Relaxed surfaces of V3Nb3O8 (P2/m)

Miller indices refer to the conventional cell with roughly a = 5.0 Å, b = 5.8 Å, c = 10.9 Å, beta = 90.1°. A slab's termination, or an adsorbate's site, needn't be the most stable one. Unless it was free, the lattice is the bulk crystal's, which may come from another functional.

A (10-1) slab (18 Nb, 48 O and 18 V atoms), relaxed in r2SCAN+U:
84
Lattice="5.7842 0 0 0 11.9953 0 0 0 29.2213" pbc="T T F"
Nb 2.865 3.884 7.477
O 4.236 5.268 7.533
V 5.757 3.905 7.561
O 1.385 5.251 7.577
O 1.496 2.997 8.766
O 4.363 3.038 8.766
O 0.013 0.173 9.435
O 2.906 0.154 9.416
Nb 1.417 4.999 9.625
Nb 4.336 5.015 9.614
O 2.873 6.594 9.929
O 5.778 6.576 9.959
V 0.022 2.135 10.124
V 2.923 2.116 10.119
V 1.432 8.193 10.246
V 4.35 8.188 10.25
O 0.002 9.712 10.274
O 2.897 9.707 10.277
Nb 1.457 11.256 10.53
Nb 4.349 11.252 10.531
O 2.89 4.128 10.869
O 5.773 4.175 10.877
O 1.439 1.19 11.437
O 4.381 1.188 11.441
V 5.783 5.903 11.948
Nb 2.894 5.897 11.966
O 1.419 7.372 12.112
O 4.369 7.377 12.11
O 1.427 10.941 12.579
O 4.38 10.939 12.585
Nb 2.905 0.414 12.74
V 0.01 0.416 12.762
O 1.429 5.111 13.287
O 4.363 5.113 13.287
O 0.006 2.188 13.817
O 2.897 2.217 13.816
Nb 1.434 7.048 14.157
Nb 4.357 7.049 14.157
O 2.894 8.613 14.435
O 0.003 8.598 14.468
V 0.005 4.196 14.611
V 2.897 4.196 14.611
V 1.428 10.193 14.611
V 4.367 10.193 14.611
O 0.003 11.789 14.754
O 2.894 11.774 14.786
Nb 1.434 1.343 15.065
Nb 4.357 1.342 15.064
O 0.006 6.204 15.405
O 2.897 6.174 15.405
O 1.429 3.281 15.934
O 4.363 3.279 15.934
V 0.01 7.975 16.459
Nb 2.905 7.977 16.482
O 1.427 9.446 16.642
O 4.38 9.448 16.636
O 1.419 1.019 17.109
O 4.369 1.015 17.112
Nb 2.894 2.495 17.255
V 5.783 2.489 17.274
O 1.439 7.202 17.784
O 4.381 7.204 17.78
O 5.773 4.217 18.344
O 2.89 4.264 18.353
Nb 1.457 9.131 18.692
Nb 4.349 9.135 18.69
O 0.002 10.675 18.947
O 2.897 10.68 18.944
V 1.432 0.198 18.975
V 4.35 0.204 18.971
V 0.022 6.257 19.097
V 2.923 6.276 19.102
O 2.873 1.797 19.292
O 5.778 1.816 19.263
Nb 1.417 3.393 19.597
Nb 4.336 3.377 19.607
O 0.013 8.219 19.787
O 2.906 8.238 19.805
O 1.496 5.395 20.455
O 4.363 5.354 20.456
O 1.385 3.14 21.644
O 4.236 3.124 21.688
Nb 2.865 4.507 21.745
V 5.757 4.487 21.66

A (001) slab (12 Nb, 32 O and 12 V atoms), relaxed in r2SCAN+U:
56
Lattice="5.7842 0 0 0 9.9596 0 0 0 25.6588" pbc="T T F"
V 2.895 0.085 7.659
V 0.002 5.036 7.653
O 1.469 0.876 8.793
O 4.32 0.875 8.795
O 0 3.446 8.845
O 1.376 5.86 8.806
O 4.411 5.86 8.806
O 2.892 8.432 8.794
O 2.891 3.423 8.922
O 0 8.36 8.931
V 5.784 1.725 10.012
Nb 2.894 6.698 9.998
Nb 2.896 1.731 10.1
V 0.001 6.732 10.09
Nb 1.445 4.24 10.177
Nb 4.338 4.239 10.176
Nb 1.411 9.208 10.16
Nb 4.372 9.207 10.161
O 1.395 0.973 11.322
O 4.392 0.974 11.327
O 1.435 5.963 11.32
O 4.353 5.965 11.323
O 5.78 3.286 11.428
O 2.889 8.285 11.44
O 2.886 3.335 11.507
O 5.782 8.276 11.463
V 1.397 2.453 12.829
V 4.379 2.453 12.829
V 1.442 7.433 12.829
V 4.338 7.433 12.829
O 2.886 1.571 14.152
O 5.78 1.62 14.231
O 2.889 6.58 14.219
O 5.782 6.59 14.195
O 1.395 3.934 14.337
O 4.392 3.932 14.332
O 1.435 8.903 14.339
O 4.353 8.901 14.336
Nb 1.445 0.666 15.482
Nb 4.338 0.667 15.483
Nb 1.411 5.657 15.499
Nb 4.372 5.659 15.498
Nb 2.896 3.176 15.559
V 5.784 3.181 15.647
V 0.001 8.134 15.569
Nb 2.894 8.168 15.661
O 2.891 1.483 16.737
O 0 6.506 16.728
O 0 1.46 16.814
O 1.469 4.03 16.866
O 4.32 4.031 16.864
O 2.892 6.434 16.865
O 1.376 9.005 16.853
O 4.411 9.006 16.853
V 2.895 4.821 18
V 0.002 9.83 18.005

A (101) slab (18 Nb, 48 O and 18 V atoms), relaxed in r2SCAN+U:
84
Lattice="5.7842 0 0 0 11.934 0 0 0 29.2983" pbc="T T F"
Nb 1.418 2.072 7.481
Nb 4.345 2.066 7.487
O 2.888 0.621 7.586
O 5.779 0.646 7.65
O 2.889 3.003 8.747
O 5.773 2.999 8.715
O 1.443 5.876 9.475
O 4.367 5.869 9.478
Nb 2.89 1.001 9.619
V 5.782 0.986 9.654
O 1.437 11.385 9.975
O 4.35 11.386 9.975
V 1.415 3.9 10.099
V 4.353 3.909 10.101
O 1.452 8.268 10.26
O 4.343 8.266 10.258
V 0.004 9.76 10.282
V 2.896 9.759 10.299
V 0.004 6.749 10.512
Nb 2.897 6.779 10.482
O 1.413 1.87 10.816
O 4.371 1.876 10.814
O 2.89 4.806 11.441
O 5.783 4.815 11.436
Nb 1.433 0.157 11.969
Nb 4.348 0.158 11.969
O 2.892 10.57 12.171
O 5.783 10.589 12.186
O 0.003 7.099 12.591
O 2.895 7.116 12.576
Nb 1.434 5.603 12.784
Nb 4.354 5.604 12.783
O 5.78 0.945 13.337
O 2.887 0.979 13.33
O 1.418 3.858 13.897
O 4.374 3.853 13.896
V 0.002 10.965 14.192
Nb 2.897 10.955 14.213
O 1.434 9.436 14.494
O 4.359 9.436 14.495
V 1.416 1.873 14.649
V 4.36 1.873 14.649
V 0.005 7.839 14.649
V 2.897 7.839 14.649
O 1.434 6.243 14.804
O 4.359 6.243 14.803
V 0.002 4.714 15.106
Nb 2.897 4.724 15.086
O 1.418 11.821 15.401
O 4.374 11.826 15.402
O 2.887 2.766 15.969
O 5.78 2.8 15.962
Nb 1.434 10.076 16.514
Nb 4.354 10.075 16.515
O 0.003 8.58 16.707
O 2.895 8.563 16.723
O 2.892 5.109 17.128
O 5.783 5.09 17.112
Nb 1.433 3.588 17.329
Nb 4.348 3.587 17.329
O 2.89 10.873 17.858
O 5.783 10.864 17.862
O 1.413 1.875 18.482
O 4.371 1.869 18.485
V 0.004 8.93 18.786
Nb 2.897 8.9 18.816
V 0.004 5.918 19.017
V 2.896 5.92 19
O 1.452 7.411 19.038
O 4.343 7.413 19.041
V 1.415 11.779 19.199
V 4.353 11.77 19.198
O 1.437 4.294 19.323
O 4.35 4.293 19.323
V 5.782 2.759 19.644
Nb 2.89 2.744 19.679
O 1.443 9.803 19.823
O 4.367 9.81 19.821
O 2.889 0.742 20.551
O 5.773 0.746 20.583
O 5.779 3.099 21.648
O 2.888 3.124 21.712
Nb 1.418 1.673 21.817
Nb 4.345 1.679 21.811

A (100) slab (18 Nb, 48 O and 18 V atoms, net moment 8 μB), relaxed in r2SCAN+U:
84
Lattice="5.7842 0 0 0 10.8791 0 0 0 29.7191" pbc="T T F"
V 4.279 5.606 7.942
V 0.02 2.522 8.198
Nb 2.88 2.528 8.173
O 2.939 6.893 8.331
O 5.693 6.888 8.318
O 0.015 9.446 8.502
O 2.863 9.423 8.462
O 1.544 3.803 8.708
O 4.318 3.849 8.761
O 1.482 1.295 9.026
O 4.309 1.318 9.029
Nb 1.436 8.091 9.092
Nb 4.335 8.198 9.136
V 2.885 10.837 9.938
V 0.011 0.006 9.955
Nb 1.429 2.802 10.608
Nb 4.372 2.786 10.632
O 1.41 9.504 10.75
O 4.367 9.543 10.794
O 1.409 7.006 10.853
O 4.365 7.022 10.871
O 2.892 1.498 11.419
O 0.015 1.54 11.461
O 2.897 4.126 11.481
O 5.781 4.095 11.508
Nb 2.882 8.275 11.623
V 0 8.265 11.653
V 1.422 5.494 12.336
V 4.356 5.501 12.346
V 0.005 2.72 13.108
Nb 2.9 2.712 13.114
O 2.881 6.834 13.215
O 5.779 6.857 13.197
O 5.783 9.426 13.346
O 2.884 9.453 13.355
O 1.424 4 13.833
O 4.375 4.004 13.832
O 1.433 1.461 14.013
O 4.364 1.462 14.014
Nb 1.427 8.137 14.134
Nb 4.347 8.138 14.131
V 0.003 0.071 14.857
V 2.895 0.071 14.858
Nb 1.438 2.882 15.587
Nb 4.357 2.884 15.587
O 1.424 9.565 15.703
O 4.357 9.564 15.701
O 1.414 7.021 15.885
O 4.363 7.017 15.884
O 0.005 1.595 16.374
O 2.903 1.569 16.366
O 0.003 4.158 16.527
O 2.891 4.179 16.51
Nb 2.891 8.314 16.601
V 5.776 8.305 16.608
V 1.421 5.526 17.377
V 4.356 5.524 17.373
Nb 2.915 2.739 18.104
V 0.01 2.75 18.072
O 2.879 6.896 18.219
O 5.767 6.93 18.191
O 2.888 9.529 18.303
O 5.761 9.489 18.262
O 1.43 1.474 18.94
O 1.434 3.989 18.856
O 4.387 4.014 18.867
O 4.385 1.519 18.99
Nb 1.403 8.233 19.071
Nb 4.345 8.219 19.106
V 5.781 0.122 19.793
V 2.91 0.165 19.809
Nb 1.465 2.826 20.593
Nb 4.363 2.939 20.64
O 1.479 9.668 20.71
O 4.299 9.682 20.716
O 1.444 7.111 20.849
O 4.232 7.163 20.961
O 5.783 1.588 21.23
O 2.938 1.609 21.271
O 2.861 4.137 21.41
O 0.122 4.15 21.407
Nb 2.881 8.403 21.537
V 5.765 8.429 21.516
V 1.541 5.429 21.76
